Relaxed structures: Fm-3m ZrO2(111) on R3m MoS2(0001)

3 cells of ZrO2(111) on 4 of MoS2(0001), with [11-2] along [1-210]; the film is strained by +2.1% and +2.1% in the plane and −2.0% along its normal. The learned potential PET-MAD placed the film on the substrate, for up to three pairs of terminations. DFT then relaxed up to 6 Å on each side of the interface, with the rest of the substrate held and the rest of the film rigid, and the same atoms of each slab alone.

The interface (16 Mo, 42 O, 32 S and 21 Zr atoms), relaxed in r2SCAN+rVV10:
111
Lattice="6.3551 0 0 -3.1776 5.5037 0 0 0 56" pbc="T T F"
S 1.587 0.926 6.516
S 4.764 0.926 6.516
S -0.002 3.678 6.516
S 3.175 3.678 6.516
Mo -0.002 0.008 8.071
Mo 3.175 0.008 8.071
Mo -1.591 2.76 8.071
Mo 1.586 2.76 8.071
S 1.587 0.927 9.624
S 4.764 0.927 9.624
S -0.002 3.679 9.624
S 3.176 3.679 9.624
S 0 0 12.659
S 3.178 0 12.659
S -1.589 2.752 12.659
S 1.589 2.752 12.659
Mo 0 1.835 14.214
Mo 3.178 1.835 14.214
Mo -1.589 4.586 14.214
Mo 1.589 4.586 14.214
S 0 0 15.769
S 3.178 0 15.769
S -1.589 2.752 15.769
S 1.589 2.752 15.769
S 0 1.835 18.862
S 3.178 1.835 18.862
S -1.589 4.586 18.862
S 1.589 4.586 18.862
Mo 1.589 0.917 20.416
Mo 4.766 0.917 20.416
Mo 0 3.669 20.416
Mo 3.178 3.669 20.416
S 0 1.835 21.972
S 3.178 1.835 21.972
S -1.589 4.586 21.972
S 1.589 4.586 21.972
S 1.59 0.915 25.019
S 4.769 0.904 25.018
S -0.007 3.662 25.019
S 3.176 3.66 25.023
Mo 1.583 2.749 26.573
Mo 4.762 2.738 26.572
Mo -3.171 5.494 26.572
Mo -0.001 5.497 26.571
S 1.591 0.924 28.125
S 4.779 0.898 28.121
S -0.017 3.661 28.122
S 3.175 3.658 28.136
O 4.053 1.731 30.959
O 1.115 3.646 30.974
O -2.099 5.261 30.972
Zr 3.15 3.542 31.61
Zr -0.029 5.379 31.685
Zr -0.017 1.707 31.819
O 1.98 1.683 32.422
O -1.016 3.457 32.41
O 2.115 5.496 32.412
O 3.148 3.55 33.746
O -0.032 5.372 33.782
O -0.029 1.71 33.92
Zr 2.098 1.721 34.526
Zr -1.105 3.549 34.518
Zr 2.092 5.364 34.521
O 4.177 1.716 35.218
O 1.052 3.564 35.221
O -2.141 5.351 35.221
O 2.088 1.709 36.694
O -1.09 3.543 36.694
O 2.088 5.378 36.694
Zr 4.207 1.71 37.398
Zr 1.03 3.544 37.398
Zr -2.148 5.379 37.398
O -0.03 1.709 38.102
O 3.147 3.543 38.102
O -0.03 5.378 38.102
O 4.206 1.709 39.569
O 1.029 3.543 39.569
O -2.149 5.378 39.569
Zr -0.03 1.71 40.273
Zr 3.148 3.544 40.273
Zr -0.03 5.379 40.273
O 2.088 1.709 40.977
O -1.089 3.543 40.977
O 2.088 5.378 40.977
O -0.03 1.709 42.444
O 3.147 3.543 42.444
O -0.031 5.378 42.444
Zr 2.089 1.71 43.148
Zr -1.089 3.544 43.148
Zr 2.089 5.379 43.148
O 4.207 1.709 43.851
O 1.029 3.543 43.851
O -2.148 5.378 43.851
O 2.089 1.707 45.324
O -1.088 3.542 45.324
O 2.089 5.376 45.324
Zr 4.201 1.709 46.022
Zr 1.024 3.544 46.022
Zr -2.154 5.378 46.022
O -0.028 1.706 46.738
O 3.149 3.541 46.738
O -0.028 5.376 46.738
O 4.209 1.708 48.138
O 1.031 3.543 48.138
O -2.146 5.377 48.138
Zr -0.032 1.701 48.844
Zr 3.146 3.535 48.844
Zr -0.032 5.37 48.844
O 2.093 1.711 49.593
O -1.085 3.546 49.593
O 2.093 5.38 49.593

The strained slab of Fm-3m ZrO2(111) alone (42 O and 21 Zr atoms), relaxed in r2SCAN+rVV10:
63
Lattice="6.3551 0 0 -3.1776 5.5037 0 0 0 32" pbc="T T F"
O 4.082 1.697 6.691
O 1.098 3.648 6.684
O -2.083 5.254 6.688
Zr 3.147 3.532 7.387
Zr -0.029 5.364 7.387
Zr -0.032 1.694 7.545
O 1.982 1.699 8.149
O -1.032 3.441 8.149
O 2.143 5.456 8.152
O 3.15 3.53 9.504
O -0.03 5.368 9.504
O -0.029 1.697 9.651
Zr 2.1 1.697 10.26
Zr -1.091 3.539 10.261
Zr 2.087 5.359 10.263
O 4.181 1.697 10.962
O 1.044 3.556 10.96
O -2.134 5.343 10.961
O 2.09 1.698 12.435
O -1.088 3.532 12.435
O 2.09 5.367 12.435
Zr 4.209 1.698 13.139
Zr 1.032 3.533 13.139
Zr -2.146 5.367 13.139
O -0.028 1.697 13.843
O 3.15 3.532 13.843
O -0.028 5.366 13.843
O 4.208 1.698 15.31
O 1.031 3.532 15.31
O -2.147 5.367 15.31
Zr -0.028 1.698 16.013
Zr 3.15 3.533 16.013
Zr -0.028 5.367 16.013
O 2.09 1.697 16.717
O -1.087 3.532 16.717
O 2.09 5.366 16.717
O -0.028 1.698 18.184
O 3.149 3.532 18.184
O -0.028 5.367 18.184
Zr 2.091 1.698 18.888
Zr -1.087 3.533 18.888
Zr 2.091 5.367 18.888
O 4.209 1.697 19.592
O 1.031 3.532 19.592
O -2.147 5.366 19.592
O 2.091 1.696 21.065
O -1.086 3.53 21.065
O 2.091 5.365 21.065
Zr 4.203 1.698 21.762
Zr 1.026 3.532 21.762
Zr -2.152 5.367 21.762
O -0.026 1.695 22.478
O 3.151 3.53 22.478
O -0.026 5.364 22.478
O 4.211 1.697 23.878
O 1.034 3.531 23.878
O -2.144 5.366 23.878
Zr -0.03 1.689 24.585
Zr 3.148 3.524 24.585
Zr -0.03 5.359 24.585
O 2.095 1.7 25.334
O -1.083 3.534 25.334
O 2.095 5.369 25.334
